Relaxed structures: KAgTe

In KAgTe, every K atom was replaced by Na or Cs. Each began in the structure of KAgTe, and the atoms and the lattice relaxed within its symmetry.

KAgTe (P63/mmc), relaxed in WC (GPAW):
{"group": "P6_3/mmc", "cell": {"a": 4.717, "c": 9.564}, "sites": [["Ag", "2c", "1/3", "2/3", 0.25], ["K", "2a", 0, 0, 0], ["Te", "2d", "1/3", "2/3", 0.75]]}

NaAgTe (P63/mmc), unstable to distortion according to a learned potential, relaxed in WC (GPAW):
{"group": "P6_3/mmc", "cell": {"a": 4.699, "c": 8.021}, "sites": [["Ag", "2c", "1/3", "2/3", 0.25], ["Na", "2a", 0, 0, 0], ["Te", "2d", "1/3", "2/3", 0.75]]}

CsAgTe (P63/mmc), relaxed in WC (GPAW):
{"group": "P6_3/mmc", "cell": {"a": 4.755, "c": 11.02}, "sites": [["Ag", "2c", "1/3", "2/3", 0.25], ["Cs", "2a", 0, 0, 0], ["Te", "2d", "1/3", "2/3", 0.75]]}
